Relaxed structures from a DFT study of the aqueous equilibrium [AsO2(OH)2]⁻ + H4SiO4 ⇌ [AsO2(H3SiO4)(OH)]⁻ + H2O; ligand, in any protonation state: silicate

They can include metastable forms and fragments. Learned potentials proposed many of the starting structures.

A dissolved species (1 As, 4 H, 7 O and 1 Si atoms, charge -1, singlet), relaxed in B3LYP-D4 in a continuum of water:
13
pbc="F F F"
As -0.863 1.613 -0.572
O -0.026 0.07 -0.903
Si 0.768 -0.943 0.119
O 2.188 -1.451 -0.512
O 1.019 -0.165 1.532
O -0.177 -2.27 0.246
O -2.555 1.158 -0.84
O -0.584 1.945 1.039
O -0.481 2.682 -1.767
H 0.477 0.669 1.593
H 0.166 -3.051 0.706
H 2.938 -0.837 -0.518
H -2.869 0.58 -0.122

A dissolved species (1 As, 8 H, 9 O and 1 Si atoms, charge -1, singlet), relaxed in B3LYP-D4 in a continuum of water:
19
pbc="F F F"
As -0.308 0.712 -0.799
O 0.152 0.401 0.983
Si 0.261 -1.046 1.718
O 1.31 -1.983 0.865
O 0.771 -0.911 3.269
O -1.213 -1.755 1.887
O -1.684 1.725 -0.124
O 1.046 -0.462 -1.371
O -0.79 1.107 -2.533
O -1.427 -0.758 -0.818
O 0.877 2.124 -0.84
H 1.411 -1.61 -0.046
H 1.696 -0.674 3.426
H -1.723 -1.671 1.059
H -2.164 2.09 -0.884
H 1.827 0.076 -1.575
H -0.251 1.855 -2.836
H -1.062 -1.421 -1.424
H 1.271 2.202 0.043

A dissolved species (1 As, 4 H, 7 O and 1 Si atoms, charge -1, singlet), relaxed in B3LYP-D4 in a continuum of water:
13
pbc="F F F"
As -0.091 -1.836 -0.346
O -0.739 -0.172 -0.291
Si -0.183 1.16 0.494
O 1.232 0.783 1.215
O -1.372 1.578 1.535
O 0.007 2.437 -0.509
O 0.556 -1.899 -1.995
O 1.235 -1.854 0.66
O -1.358 -2.877 -0.158
H -1.337 2.445 1.965
H 0.782 2.457 -1.091
H 1.434 -0.191 1.156
H -0.166 -2.031 -2.634

A dissolved species (1 As, 4 H, 7 O and 1 Si atoms, charge -1, singlet), relaxed in B3LYP-D4 in a continuum of water:
13
pbc="F F F"
As 1.303 1.426 0.321
O 0.745 -0.071 -0.478
Si -0.761 -0.721 -0.567
O -1.155 -1.141 -2.096
O -0.707 -2.041 0.403
O -1.853 0.398 -0.106
O 2.195 0.777 1.708
O -0.081 2.209 0.827
O 2.419 2.147 -0.654
H -0.787 -1.957 -2.469
H -1.476 -2.631 0.433
H -1.414 1.187 0.313
H 1.572 0.417 2.365

A dissolved species with 12 outer waters (1 As, 28 H, 19 O and 1 Si atoms, charge -1, singlet), relaxed in B3LYP-D4 in a continuum of water:
49
pbc="F F F"
As -1.048 1.141 0.238
O 0.204 0.119 0.931
Si 1.177 -1.175 0.691
O 2.282 -0.897 -0.473
O 1.946 -1.466 2.103
O 0.25 -2.432 0.221
O -1.459 0.386 -1.289
O -2.319 1.096 1.316
O -0.373 2.622 -0.098
H 1.366 -1.456 2.924
H 0.65 -3.35 0.229
H 2.844 -0.071 -0.403
H -1.848 -0.542 -1.141
O 0.521 4.353 -3.651
H 1 3.693 -3.091
H 0.388 3.909 -4.502
O 1.448 -4.808 0.31
H 0.904 -5.497 0.724
H 2.157 -4.605 0.971
O -1.543 0.525 3.86
H -2.367 0.333 4.331
H -1.819 0.734 2.929
O 0.338 -1.404 4.2
H -0.13 -2.248 4.29
H -0.374 -0.726 4.056
O 1.629 2.519 -1.919
H 0.915 2.581 -1.229
H 1.425 1.664 -2.368
O -3.687 2.516 -2.935
H -2.976 3.117 -2.596
H -4.349 3.111 -3.317
O -1.709 4.142 -1.945
H -1.273 3.596 -1.245
H -1 4.27 -2.615
O -2.282 -2.046 -0.792
H -2.839 -1.881 0.008
H -1.406 -2.316 -0.431
O 3.289 -3.904 2.131
H 4.179 -3.783 1.766
H 2.908 -2.997 2.18
O -3.696 -1.227 1.414
H -3.196 -0.367 1.407
H -3.418 -1.669 2.231
O 3.571 1.421 -0.339
H 2.955 1.92 -0.936
H 4.436 1.454 -0.774
O 0.89 -0.008 -2.829
H 0.014 0.099 -2.401
H 1.428 -0.449 -2.14

A dissolved species with 12 outer waters (1 As, 32 H, 21 O and 1 Si atoms, charge -1, singlet), relaxed in B3LYP-D4 in a continuum of water:
55
pbc="F F F"
As -0.431 0.532 -0.542
O -0.193 0.407 1.283
Si 0.373 -0.707 2.292
O 1.337 -1.795 1.506
O 1.243 0.107 3.416
O -0.864 -1.527 3.002
O -2.083 1.189 -0.127
O 1.207 -0.342 -0.834
O -0.713 0.824 -2.32
O -1.111 -1.193 -0.633
O 0.421 2.174 -0.458
H 1.51 -1.487 0.584
H 1.687 -0.424 4.134
H -1.756 -1.175 2.738
H -2.496 1.714 -0.853
H 1.905 0.328 -0.905
H 0.1 0.718 -2.863
H -1.997 -1.184 -0.24
H 0.818 2.305 0.436
O -0.272 -2.634 5.474
H -0.352 -3.597 5.411
H -0.588 -2.294 4.605
O 1.697 2.625 2.041
H 1.647 1.809 2.58
H 2.644 2.811 1.955
O -3.102 -0.256 2.081
H -2.802 0.284 1.312
H -3.848 -0.777 1.749
O 1.469 -1.998 -3.018
H 1.418 -1.483 -2.177
H 0.533 -2.266 -3.162
O 3.384 -2.912 3
H 2.693 -2.572 2.385
H 3.293 -3.877 2.971
O -0.883 4.177 -1.801
H -0.366 4.304 -2.61
H -0.394 3.479 -1.298
O 1.442 0.495 -4.11
H 1.525 -0.467 -3.885
H 1.124 0.535 -5.024
O -2.964 0.536 -3.734
H -2.128 0.533 -3.198
H -3.531 -0.129 -3.314
O 2.307 -1.596 5.206
H 2.748 -2.159 4.528
H 1.456 -2.054 5.4
O -1.306 -2.43 -3.049
H -1.712 -1.802 -3.666
H -1.287 -1.946 -2.183
O 2.395 2.541 -2.404
H 1.705 2.456 -1.709
H 2.14 1.862 -3.061
O -3.304 2.825 -2.039
H -3.268 2.167 -2.764
H -2.469 3.345 -2.105
